Relaxed structures: P42/mnm SnO2(100) on P42/mnm ZnF2(100)

1 cell of SnO2(100) on 1 of ZnF2(100), with [001] along [001]; the film is strained by −1.5% and −2.3% in the plane and +2.2% along its normal. The learned potential PET-MAD placed the film on the substrate, for up to three pairs of terminations. DFT then relaxed up to 6 Å on each side of the interface, with the rest of the substrate held and the rest of the film rigid, and the same atoms of each slab alone.

The interface (16 F, 16 O, 8 Sn and 8 Zn atoms), relaxed in r2SCAN+rVV10:
48
Lattice="3.132 0 0 0 4.683 0 0 0 51.2" pbc="T T F"
F 3.129 1.725 6.676
Zn 1.564 2.306 7.65
F 3.131 3.37 8.526
F 1.568 0.973 9.14
Zn 0.001 0.006 10.025
F 1.568 3.748 10.928
F 0 1.41 11.463
Zn 1.566 2.341 12.369
F 0 3.265 13.293
F 1.566 0.924 13.787
Zn 0 0 14.711
F 1.566 3.76 15.634
F 0 1.418 16.129
Zn 1.566 2.341 17.052
F 0 3.265 17.976
F 1.566 0.924 18.47
Zn 0 0 19.394
F 1.566 3.779 20.331
F 3.132 1.448 20.78
Zn 1.565 2.338 21.729
F 3.131 3.224 22.691
F 1.565 0.84 23.064
Zn 3.131 0.008 24.056
F 1.565 3.615 24.983
O 3.131 1.286 25.507
Sn 1.565 2.129 26.462
O 3.131 3.121 27.355
O 1.565 0.754 27.977
Sn 3.131 4.486 28.888
O 1.565 3.551 29.818
O 3.131 1.215 30.374
Sn 1.565 2.136 31.31
O 3.13 3.016 32.289
O 1.567 0.674 32.759
Sn 0 4.479 33.738
O 1.567 3.597 34.713
O 3.131 1.256 35.19
Sn 1.565 2.136 36.167
O 3.13 3.016 37.145
O 1.567 0.674 37.615
Sn 0 4.479 38.594
O 1.567 3.552 39.522
O 3.13 1.205 40.099
Sn 1.565 2.149 41.022
O 3.13 3.136 41.904
O 1.566 0.861 42.613
Sn 3.13 4.431 43.469
O 1.565 3.812 44.517

The strained slab of P42/mnm SnO2(100) alone (16 O and 8 Sn atoms), relaxed in r2SCAN+rVV10:
24
Lattice="3.132 0 0 0 4.683 0 0 0 33.6" pbc="T T F"
O 3.131 1.459 7.244
Sn 1.565 2.084 8.288
O 3.131 3.205 9.142
O 1.565 0.794 9.85
Sn 3.131 4.486 10.732
O 1.565 3.543 11.657
O 3.131 1.208 12.227
Sn 1.565 2.134 13.158
O 3.13 3.014 14.136
O 1.567 0.672 14.606
Sn 0 4.477 15.585
O 1.567 3.595 16.56
O 3.131 1.254 17.038
Sn 1.565 2.134 18.014
O 3.13 3.014 18.993
O 1.567 0.672 19.463
Sn 0 4.477 20.442
O 1.567 3.55 21.37
O 3.13 1.202 21.947
Sn 1.565 2.147 22.869
O 3.13 3.134 23.752
O 1.566 0.859 24.46
Sn 3.13 4.429 25.317
O 1.565 3.81 26.364
